Relaxed point defects in Mg6NaLi2Ga3Te12 (Pmn21)

Each is one defect in a periodic cell, named by the atoms that it adds and removes. Nearby atoms may have rearranged, and its site needn't be the most stable one. Unless it was free, the lattice is the bulk crystal's, which may come from another functional.

Ga in place of one Na atom (Ga13Li8Mg24Na3Te48, charge +2), relaxed in r2SCAN+rVV10:
96
Lattice="0 7.6835 -7.326 0 7.6835 7.326 27.5288 0 0" pbc="T T T"
Te 13.766 6.108 -4.729
Te 4.583 6.353 -4.659
Te 22.949 6.354 -4.664
Te 0.002 6.541 -4.653
Te 9.113 6.574 -4.624
Te 18.42 6.574 -4.626
Te 11.138 10.268 -4.59
Te 16.394 10.267 -4.591
Te 2.249 10.182 -4.544
Te 6.82 10.172 -4.531
Te 20.712 10.174 -4.535
Te 25.283 10.184 -4.546
Na 13.765 8.978 -3.801
Ga 0.001 9.146 -3.779
Mg 2.34 5.084 -3.743
Mg 25.191 5.083 -3.746
Mg 6.942 5.151 -3.668
Mg 11.366 5.198 -3.683
Mg 16.167 5.198 -3.684
Mg 20.591 5.152 -3.67
Ga 9.043 9.027 -3.691
Ga 18.49 9.028 -3.694
Li 4.577 8.886 -3.635
Li 22.955 8.886 -3.64
Te 0.002 9.129 -1.17
Te 9.117 9.068 -1.062
Te 18.414 9.069 -1.065
Te 4.611 1.143 -0.959
Te 22.92 1.144 -0.961
Te 9.13 1.336 -1.045
Te 18.403 1.337 -1.046
Te 2.494 5.086 -0.977
Te 25.036 5.085 -0.981
Te 0.003 1.281 -0.946
Te 6.837 5.217 -0.864
Te 11.545 5.221 -0.901
Te 15.986 5.221 -0.901
Te 20.695 5.218 -0.866
Te 4.558 8.818 -0.889
Te 22.975 8.819 -0.894
Te 6.639 12.808 -0.897
Te 20.892 12.809 -0.899
Te 11.546 12.905 -0.892
Te 15.986 12.907 -0.893
Te 13.766 1.181 -0.754
Te 13.765 8.861 -0.751
Te 2.279 12.91 -0.793
Te 25.252 12.908 -0.796
Na 0 6.381 -0.075
Li 9.132 14.122 -0.082
Li 18.4 14.123 -0.084
Mg 2.434 2.506 0.001
Mg 25.098 2.506 -0.001
Mg 6.888 2.554 0.009
Mg 11.442 2.559 -0.042
Mg 16.09 2.559 -0.043
Mg 20.645 2.555 0.005
Ga 4.636 6.331 -0.031
Ga 13.765 6.335 -0.015
Ga 22.896 6.332 -0.034
Li 9.224 6.515 -0.033
Li 18.308 6.515 -0.036
Mg 2.296 10.129 0.012
Mg 25.237 10.13 0.009
Mg 6.844 10.172 0.045
Mg 11.445 10.247 -0.044
Mg 16.087 10.248 -0.045
Mg 20.689 10.173 0.042
Ga 13.766 14.027 -0.008
Ga 0 14.136 -0.023
Ga 4.633 14.132 0.073
Ga 22.9 14.132 0.068
Te 13.767 6.104 2.594
Te 4.561 6.302 2.604
Te 22.971 6.305 2.601
Te 9.109 6.568 2.743
Te 18.423 6.569 2.74
Te 11.136 10.263 2.736
Te 16.395 10.264 2.736
Te 2.182 10.102 2.81
Te 25.351 10.102 2.807
Te 6.829 10.186 2.826
Te 20.702 10.186 2.824
Te 0.002 6.468 2.894
Na 13.765 8.976 3.522
Mg 6.9 5.144 3.616
Mg 20.633 5.146 3.613
Li 4.577 8.84 3.599
Li 22.956 8.843 3.596
Ga 0.002 8.943 3.649
Mg 2.303 5.149 3.656
Mg 11.374 5.195 3.656
Mg 16.16 5.195 3.655
Mg 25.228 5.15 3.655
Ga 9.049 9.026 3.658
Ga 18.482 9.026 3.656

Ga in place of one Li atom (Ga13Li7Mg24Na4Te48, charge +2), relaxed in r2SCAN+rVV10:
96
Lattice="0 7.6835 -7.326 0 7.6835 7.326 27.5288 0 0" pbc="T T T"
Te 13.766 6.134 -4.69
Te 22.911 6.335 -4.72
Te 4.608 6.354 -4.671
Te 9.124 6.586 -4.669
Te 18.419 6.595 -4.628
Te 2.214 10.146 -4.569
Te 25.326 10.153 -4.569
Te 16.386 10.272 -4.59
Te 27.515 6.515 -4.456
Te 6.809 10.195 -4.503
Te 20.697 10.198 -4.529
Te 11.216 10.266 -4.541
Mg 2.255 5.124 -3.705
Mg 6.843 5.109 -3.679
Mg 25.184 5.12 -3.698
Mg 11.414 5.159 -3.688
Mg 16.238 5.211 -3.686
Mg 20.636 5.161 -3.66
Li 22.997 8.867 -3.701
Na 13.856 8.974 -3.706
Ga 18.522 9.042 -3.691
Ga 27.511 9.03 -3.687
Ga 9.042 9.143 -3.729
Li 4.469 8.89 -3.648
Te 18.38 1.336 -1.05
Te 27.524 1.532 -1.057
Te 9.146 8.993 -1.108
Te 18.373 9.052 -1.066
Te 0.014 9.291 -1.081
Te 4.63 1.141 -0.953
Te 9.148 1.286 -0.976
Te 2.796 12.706 -0.974
Te 22.881 1.102 -0.949
Te 2.639 5.121 -0.935
Te 24.929 5.099 -0.921
Te 6.984 5.174 -0.897
Te 11.503 5.216 -0.916
Te 15.938 5.25 -0.907
Te 20.597 5.177 -0.866
Te 4.677 8.802 -0.912
Te 22.884 8.779 -0.946
Te 24.916 12.79 -0.906
Te 15.818 12.863 -0.937
Te 20.597 12.86 -0.861
Te 13.775 1.215 -0.783
Te 7 12.914 -0.817
Te 11.428 12.958 -0.834
Te 13.735 8.888 -0.676
Na 0.072 13.998 -0.202
Na 27.52 6.424 -0.125
Li 18.267 14.147 -0.068
Mg 2.341 2.513 -0.013
Mg 20.68 2.526 -0.003
Mg 25.108 2.478 -0.027
Mg 6.778 2.564 0.029
Mg 11.525 2.593 0.014
Mg 16.154 2.6 -0.029
Ga 4.749 6.331 -0.043
Ga 13.742 6.339 -0.015
Ga 22.802 6.326 -0.023
Li 9.233 6.479 -0.045
Li 18.323 6.516 -0.037
Mg 2.389 10.126 0.024
Mg 6.9 10.147 0.039
Mg 11.391 10.189 0.006
Mg 16.126 10.235 0.012
Mg 20.684 10.212 -0.004
Mg 25.105 10.167 -0.028
Ga 22.792 14.023 -0.015
Ga 9.198 14.177 -0.019
Ga 4.682 14.122 0.061
Ga 13.789 14.128 0.066
Te 13.745 6.07 2.593
Te 4.63 6.314 2.584
Te 22.915 6.333 2.601
Te 9.119 6.549 2.716
Te 18.414 6.591 2.724
Te 6.837 10.138 2.836
Te 2.205 10.154 2.785
Te 11.142 10.223 2.79
Te 20.697 10.195 2.797
Te 25.33 10.15 2.757
Te 16.393 10.279 2.77
Te 27.523 6.499 2.932
Na 13.827 8.94 3.476
Mg 2.301 5.119 3.576
Mg 25.175 5.113 3.647
Mg 6.891 5.177 3.629
Mg 11.361 5.225 3.629
Mg 16.205 5.207 3.604
Li 4.466 8.838 3.604
Li 22.998 8.867 3.622
Ga 9.026 8.977 3.62
Mg 20.642 5.16 3.672
Ga 18.53 9.038 3.656
Ga 27.504 9.024 3.664

Ga in place of one Mg atom (Ga13Li8Mg23Na4Te48, charge -1), relaxed in r2SCAN+rVV10:
96
Lattice="0 7.6835 -7.326 0 7.6835 7.326 27.5288 0 0" pbc="T T T"
Te 13.711 6.066 -4.816
Te 4.603 6.343 -4.684
Te 22.899 6.298 -4.703
Te 18.401 6.529 -4.626
Te 16.367 10.199 -4.571
Te 11.186 10.261 -4.606
Te 9.12 6.603 -4.477
Te 2.2 10.15 -4.539
Te 20.685 10.14 -4.529
Te 25.316 10.134 -4.543
Te 6.845 10.19 -4.459
Te 27.526 6.493 -4.372
Mg 16.119 5.124 -3.782
Mg 2.341 5.116 -3.667
Mg 11.349 5.11 -3.674
Mg 20.593 5.114 -3.668
Mg 25.193 5.109 -3.682
Li 22.983 8.846 -3.692
Li 4.548 8.879 -3.657
Na 13.74 8.887 -3.71
Ga 0.002 9.026 -3.652
Ga 18.477 8.98 -3.68
Mg 6.903 5.153 -3.619
Ga 9.087 9.085 -3.585
Te 11.383 13.524 -1.157
Te 18.437 1.235 -1.065
Te 0.009 1.583 -1.057
Te 18.375 9.023 -1.056
Te 9.063 1.434 -0.991
Te 16.128 5.096 -1.002
Te 0.022 9.267 -1.043
Te 9.357 9.276 -0.994
Te 4.645 1.134 -0.895
Te 22.91 1.078 -0.928
Te 2.632 5.12 -0.891
Te 11.592 5.139 -0.909
Te 20.619 5.148 -0.861
Te 24.938 5.086 -0.9
Te 4.686 8.83 -0.896
Te 22.894 8.761 -0.927
Te 2.589 12.818 -0.89
Te 15.886 12.816 -0.899
Te 20.618 12.825 -0.862
Te 24.93 12.766 -0.898
Te 13.872 1.263 -0.804
Te 6.955 5.261 -0.814
Te 6.906 12.883 -0.826
Te 13.7 8.695 -0.687
Mg 11.463 2.495 -0.064
Ga 13.895 6.186 -0.112
Na 0.019 6.401 -0.12
Li 9.361 6.665 -0.09
Mg 15.981 10.122 -0.083
Ga 11.742 10.776 -0.12
Ga 13.698 14.103 -0.108
Li 18.238 14.065 -0.06
Na 27.522 14.101 -0.098
Mg 2.415 2.499 -0.001
Mg 16.199 2.519 -0.03
Mg 20.669 2.486 -0.005
Mg 25.132 2.467 -0.002
Ga 22.805 6.302 -0.009
Ga 4.752 6.373 0.018
Li 18.31 6.478 -0.048
Mg 25.128 10.144 -0.009
Mg 2.442 10.193 -0.011
Mg 6.968 10.217 0.046
Mg 20.659 10.175 0.005
Ga 4.728 14.037 0.014
Ga 22.798 13.989 -0.006
Mg 6.836 2.62 0.077
Li 9.093 14.298 0.115
Te 13.825 6 2.516
Te 4.599 6.328 2.646
Te 22.905 6.301 2.621
Te 11.019 10.259 2.631
Te 18.403 6.517 2.717
Te 9.047 6.606 2.677
Te 16.329 10.166 2.712
Te 2.193 10.148 2.776
Te 20.664 10.145 2.801
Te 25.304 10.135 2.778
Te 6.782 10.195 2.84
Te 27.514 6.497 2.933
Na 13.603 8.889 3.431
Mg 11.345 5.242 3.485
Mg 25.194 5.109 3.647
Li 22.969 8.849 3.632
Ga 18.451 8.98 3.631
Mg 2.323 5.124 3.658
Mg 16.16 5.138 3.665
Mg 20.609 5.109 3.659
Mg 6.916 5.159 3.692
Li 4.522 8.87 3.666
Ga 8.999 9.041 3.703
Ga 27.521 9.028 3.658

Mg in place of one Ga atom (Ga23Li16Mg49Na8Te96, charge -1), relaxed in r2SCAN+rVV10:
192
Lattice="0 -15.367 0 0 -7.6835 14.652 -27.5288 0 0" pbc="T T T"
Mg -25.091 -12.867 0.001
Mg -20.678 -12.848 0
Mg -6.849 -12.847 -0.001
Mg -20.67 -5.158 0.001
Mg -6.858 -5.157 0
Te -13.764 -9.267 2.598
Te -22.883 -9.009 2.61
Te -4.646 -9.009 2.609
Te -13.764 -1.591 2.597
Te -22.912 -1.377 2.615
Te -4.616 -1.376 2.615
Te -18.394 -16.476 2.727
Te -9.134 -16.476 2.726
Te -25.184 -12.874 2.723
Te -2.342 -12.873 2.721
Te -16.348 -12.787 2.747
Te -11.18 -12.787 2.746
Te -18.398 -8.798 2.727
Te -9.13 -8.798 2.725
Te -16.365 -5.106 2.748
Te -11.162 -5.106 2.747
Te -20.658 -12.872 2.801
Te -6.869 -12.872 2.8
Te -25.299 -5.283 2.762
Te -2.229 -5.283 2.762
Te -20.673 -5.175 2.802
Te -6.855 -5.174 2.802
Te 0.001 -16.698 2.885
Te 0.001 -8.9 2.938
Na -13.764 -14.101 3.544
Na -13.764 -6.408 3.536
Li -22.965 -14.183 3.625
Li -4.561 -14.182 3.623
Ga -18.471 -14.015 3.643
Ga -9.056 -14.015 3.642
Mg 0 -14.034 3.604
Mg -25.166 -10.281 3.595
Mg -2.362 -10.281 3.594
Mg -16.167 -10.169 3.647
Mg -11.36 -10.169 3.647
Li -22.972 -6.494 3.639
Li -4.556 -6.494 3.639
Ga 0 -6.369 3.637
Ga -18.488 -6.339 3.643
Ga -9.04 -6.339 3.642
Mg -25.231 -2.612 3.598
Mg -2.297 -2.612 3.597
Mg -16.17 -2.488 3.647
Mg -11.357 -2.488 3.647
Mg -20.626 -10.217 3.665
Mg -6.902 -10.217 3.664
Mg -20.622 -2.522 3.667
Mg -6.906 -2.522 3.666
Te -18.368 -14.007 6.272
Te -9.16 -14.007 6.271
Te 0 -13.746 6.339
Te -18.372 -6.327 6.271
Te -9.156 -6.327 6.271
Te 0 -6.11 6.252
Te -24.906 -17.955 6.393
Te -2.621 -17.955 6.392
Te -15.969 -17.834 6.432
Te -11.559 -17.834 6.432
Te -22.888 -14.255 6.398
Te -4.64 -14.255 6.398
Te -24.899 -10.274 6.396
Te -2.629 -10.273 6.396
Te -15.97 -10.151 6.432
Te -11.558 -10.151 6.432
Te -22.878 -6.579 6.398
Te -4.65 -6.578 6.398
Te -20.588 -17.869 6.465
Te -6.939 -17.868 6.464
Te -20.588 -10.188 6.464
Te -6.94 -10.188 6.463
Te -13.764 -14.187 6.591
Te -13.764 -6.503 6.587
Na 0 -16.608 7.148
Na 0 -8.993 7.177
Ga -22.8 -16.718 7.297
Ga -13.764 -16.718 7.319
Ga -4.727 -16.718 7.296
Li -18.297 -16.55 7.29
Li -9.231 -16.55 7.29
Mg -25.155 -12.892 7.336
Mg -2.373 -12.891 7.336
Mg -20.673 -12.843 7.32
Mg -16.091 -12.807 7.298
Mg -11.437 -12.807 7.298
Mg -6.854 -12.844 7.319
Ga -22.802 -9.046 7.302
Ga -13.764 -9.034 7.318
Ga -4.726 -9.046 7.301
Li -18.298 -8.869 7.291
Li -9.23 -8.869 7.29
Mg -25.129 -5.198 7.299
Mg -20.669 -5.154 7.322
Mg -6.859 -5.153 7.321
Mg -2.399 -5.198 7.299
Mg -16.092 -5.124 7.296
Mg -11.436 -5.124 7.296
Te -13.764 -16.948 9.929
Te -22.906 -16.727 9.928
Te -4.622 -16.727 9.927
Te -13.764 -9.263 9.928
Te -22.906 -9.042 9.933
Te -4.622 -9.043 9.931
Te -25.324 -20.585 10.084
Te -2.204 -20.585 10.084
Te -20.681 -20.548 10.123
Te -16.37 -20.471 10.074
Te -11.158 -20.471 10.073
Te -6.847 -20.548 10.122
Te -18.406 -16.475 10.051
Te -9.122 -16.475 10.051
Te -25.302 -12.9 10.127
Te -20.682 -12.865 10.125
Te -6.845 -12.865 10.124
Te -2.226 -12.899 10.127
Te -16.369 -12.787 10.075
Te -11.16 -12.787 10.075
Te -18.406 -8.793 10.051
Te -9.122 -8.793 10.051
Te 0.001 -16.542 10.225
Te 0.001 -8.863 10.241
Mg -25.206 -17.924 10.942
Mg -2.323 -17.924 10.941
Na -13.764 -14.083 10.872
Li -22.994 -6.498 10.941
Li -4.534 -6.498 10.939
Na -13.764 -6.398 10.872
Mg -20.628 -17.896 10.996
Mg -16.173 -17.851 10.969
Mg -11.354 -17.851 10.969
Mg -6.9 -17.896 10.995
Li -22.986 -14.187 10.96
Li -4.542 -14.187 10.959
Ga -18.493 -14.017 10.971
Ga -9.035 -14.017 10.97
Ga 0 -14.013 10.974
Mg -25.199 -10.243 10.96
Mg -20.628 -10.212 10.998
Mg -16.173 -10.167 10.97
Mg -11.355 -10.167 10.97
Mg -6.9 -10.212 10.998
Mg -2.329 -10.242 10.959
Ga -18.493 -6.336 10.972
Ga -9.035 -6.335 10.972
Ga 0 -6.337 10.995
Te -18.374 -21.695 13.598
Te -9.154 -21.694 13.598
Te 0.001 -21.445 13.593
Te -18.373 -14.014 13.598
Te -9.154 -14.014 13.598
Te 0 -13.799 13.591
Te -22.87 -21.956 13.69
Te -4.658 -21.956 13.689
Te -24.903 -17.935 13.712
Te -2.626 -17.934 13.71
Te -22.876 -14.257 13.716
Te -4.652 -14.256 13.715
Te -24.901 -10.268 13.733
Te -2.627 -10.268 13.733
Te -20.594 -17.876 13.792
Te -6.934 -17.876 13.791
Te -15.97 -17.832 13.753
Te -11.559 -17.832 13.753
Te -20.59 -10.191 13.795
Te -6.938 -10.19 13.794
Te -15.969 -10.149 13.755
Te -11.558 -10.149 13.755
Te -13.764 -21.869 13.916
Te -13.764 -14.183 13.918
Na 0 -16.674 14.54
Na 0 -8.971 14.534
Mg -2.437 -20.55 14.65
Mg -16.093 -20.489 14.621
Mg -11.435 -20.489 14.621
Ga -22.795 -16.716 14.639
Ga -13.764 -16.715 14.642
Ga -4.733 -16.715 14.638
Li -18.3 -16.557 14.618
Li -9.228 -16.557 14.616
Mg -25.126 -12.888 14.637
Mg -2.401 -12.888 14.636
Mg -16.095 -12.805 14.623
Mg -11.433 -12.805 14.622
Ga -22.793 -9.033 14.644
Ga -13.764 -9.033 14.641
Ga -4.734 -9.033 14.643
Li -18.298 -8.87 14.619
Li -9.23 -8.87 14.618

Li in place of one Mg atom (Ga24Li17Mg47Na8Te96, charge -1), relaxed in r2SCAN+rVV10:
192
Lattice="0 -15.367 0 0 -7.6835 14.652 -27.5288 0 0" pbc="T T T"
Mg -20.677 -12.837 0
Mg -6.854 -12.835 0.001
Mg -6.856 -5.151 0
Te -22.915 -16.72 2.613
Te -4.61 -16.719 2.614
Te -13.765 -9.273 2.6
Te -22.91 -9.039 2.608
Te -4.611 -9.034 2.614
Te -13.765 -1.589 2.6
Te -18.411 -16.476 2.728
Te -9.121 -16.475 2.728
Te -25.332 -12.899 2.745
Te -2.213 -12.892 2.749
Te -11.155 -12.787 2.748
Te -18.412 -8.796 2.725
Te -9.12 -8.792 2.728
Te -16.374 -5.106 2.749
Te -11.155 -5.104 2.748
Te -20.691 -12.867 2.798
Te -6.838 -12.863 2.802
Te -16.374 -12.79 2.75
Te -25.324 -5.209 2.756
Te -20.69 -5.18 2.798
Te -6.838 -5.178 2.801
Te -2.204 -5.21 2.77
Te 0.002 -16.529 2.927
Te -27.513 -8.868 2.919
Na -13.766 -14.09 3.535
Na -13.766 -6.407 3.535
Li -4.521 -14.17 3.629
Ga -9.032 -14.016 3.647
Mg -16.181 -10.17 3.644
Mg -11.357 -10.167 3.647
Mg -2.311 -10.247 3.631
Li -23.001 -6.496 3.633
Li -4.526 -6.488 3.63
Ga -18.502 -6.338 3.645
Ga -9.032 -6.332 3.646
Mg -25.209 -2.554 3.646
Mg -2.304 -2.55 3.631
Mg -16.182 -2.485 3.645
Mg -11.357 -2.483 3.647
Li -23.007 -14.175 3.659
Ga -18.503 -14.019 3.654
Ga -0.007 -13.996 3.701
Mg -25.183 -10.26 3.681
Mg -20.635 -10.216 3.685
Mg -6.895 -10.208 3.668
Ga -27.52 -6.341 3.652
Mg -20.634 -2.527 3.681
Mg -6.895 -2.523 3.667
Te -18.378 -14.009 6.277
Te -9.148 -14.004 6.274
Te -27.482 -13.665 6.258
Te -18.376 -6.332 6.272
Te -9.149 -6.321 6.274
Te -27.526 -6.126 6.264
Te -24.921 -17.943 6.416
Te -2.586 -17.928 6.415
Te -15.97 -17.83 6.431
Te -11.554 -17.829 6.432
Te -22.921 -14.255 6.395
Te -4.644 -14.252 6.39
Te -24.877 -10.369 6.418
Te -2.608 -10.252 6.411
Te -15.968 -10.15 6.43
Te -11.553 -10.146 6.432
Te -22.885 -6.58 6.387
Te -4.642 -6.563 6.392
Te -20.597 -17.889 6.469
Te -6.921 -17.861 6.464
Te -20.589 -10.19 6.472
Te -6.925 -10.177 6.465
Te -13.764 -14.182 6.588
Te -13.765 -6.5 6.588
Na -27.505 -16.525 7.16
Na -27.448 -9.025 7.158
Ga -22.792 -16.675 7.281
Ga -13.766 -16.714 7.317
Ga -4.713 -16.71 7.304
Li -18.314 -16.555 7.287
Li -9.224 -16.549 7.29
Li -25.096 -12.927 7.328
Mg -20.721 -12.864 7.298
Mg -2.369 -12.894 7.288
Mg -16.102 -12.808 7.296
Mg -11.437 -12.804 7.293
Mg -6.849 -12.832 7.324
Ga -22.838 -9.063 7.273
Ga -13.765 -9.032 7.316
Ga -4.716 -9.027 7.305
Li -18.306 -8.875 7.289
Li -9.225 -8.865 7.291
Mg -25.116 -5.196 7.295
Mg -20.683 -5.166 7.32
Mg -2.388 -5.19 7.301
Mg -16.101 -5.122 7.294
Mg -11.438 -5.12 7.293
Mg -6.853 -5.147 7.324
Te -13.766 -16.946 9.927
Te -22.915 -16.725 9.924
Te -4.615 -16.72 9.934
Te -13.765 -9.262 9.927
Te -22.923 -9.041 9.918
Te -4.614 -9.033 9.936
Te -25.345 -12.899 10.045
Te -25.323 -20.579 10.083
Te -2.21 -20.578 10.085
Te -20.69 -20.55 10.125
Te -16.373 -20.472 10.073
Te -11.157 -20.469 10.073
Te -6.839 -20.543 10.127
Te -18.411 -16.474 10.051
Te -9.122 -16.472 10.052
Te -20.697 -12.869 10.119
Te -6.839 -12.861 10.127
Te -2.214 -12.902 10.085
Te -16.375 -12.79 10.075
Te -11.158 -12.785 10.073
Te -18.412 -8.795 10.052
Te -9.12 -8.79 10.053
Te -0.004 -16.529 10.233
Te -27.526 -8.861 10.227
Mg -25.21 -17.913 10.935
Mg -2.308 -17.917 10.942
Li -23.043 -14.166 10.928
Na -13.768 -14.079 10.871
Mg -25.201 -10.289 10.933
Mg -2.314 -10.25 10.938
Li -23 -6.507 10.943
Na -13.767 -6.396 10.872
Mg -20.644 -17.89 10.984
Mg -6.897 -17.888 10.992
Mg -16.182 -17.85 10.966
Mg -11.359 -17.847 10.969
Li -4.526 -14.173 10.952
Ga -27.496 -13.986 10.97
Ga -18.511 -14.012 10.965
Ga -9.034 -14.012 10.969
Mg -20.65 -10.213 10.98
Mg -16.18 -10.169 10.966
Mg -11.358 -10.164 10.97
Mg -6.894 -10.205 10.992
Li -4.528 -6.491 10.951
Ga -27.525 -6.341 10.962
Ga -18.501 -6.336 10.968
Ga -9.033 -6.33 10.969
Te -18.379 -21.693 13.597
Te -9.15 -21.69 13.598
Te -0.002 -21.461 13.57
Te -18.382 -14.009 13.596
Te -9.151 -14.007 13.597
Te -0.013 -13.788 13.594
Te -22.884 -21.945 13.708
Te -4.645 -21.939 13.712
Te -24.918 -17.943 13.718
Te -2.613 -17.94 13.725
Te -22.889 -14.259 13.705
Te -4.645 -14.253 13.716
Te -24.924 -10.255 13.729
Te -2.611 -10.258 13.727
Te -20.605 -17.869 13.784
Te -6.927 -17.865 13.793
Te -15.97 -17.829 13.753
Te -11.556 -17.828 13.755
Te -20.605 -10.187 13.785
Te -6.927 -10.18 13.793
Te -15.971 -10.146 13.754
Te -11.556 -10.144 13.756
Te -13.765 -21.864 13.921
Te -13.766 -14.181 13.92
Na -27.524 -16.642 14.53
Na 0.001 -8.95 14.534
Mg -25.123 -20.561 14.63
Mg -2.398 -20.56 14.63
Mg -16.102 -20.486 14.626
Mg -11.435 -20.486 14.621
Ga -22.806 -16.713 14.635
Ga -13.766 -16.714 14.643
Ga -4.723 -16.712 14.638
Li -18.308 -16.553 14.615
Li -9.228 -16.55 14.618
Mg -25.134 -12.878 14.618
Mg -2.399 -12.878 14.64
Mg -20.681 -12.839 14.649
Mg -16.104 -12.804 14.623
Mg -11.435 -12.802 14.621
Ga -22.808 -9.037 14.638
Ga -13.766 -9.031 14.643
Ga -4.72 -9.029 14.637
Li -18.308 -8.87 14.618
Li -9.227 -8.866 14.618
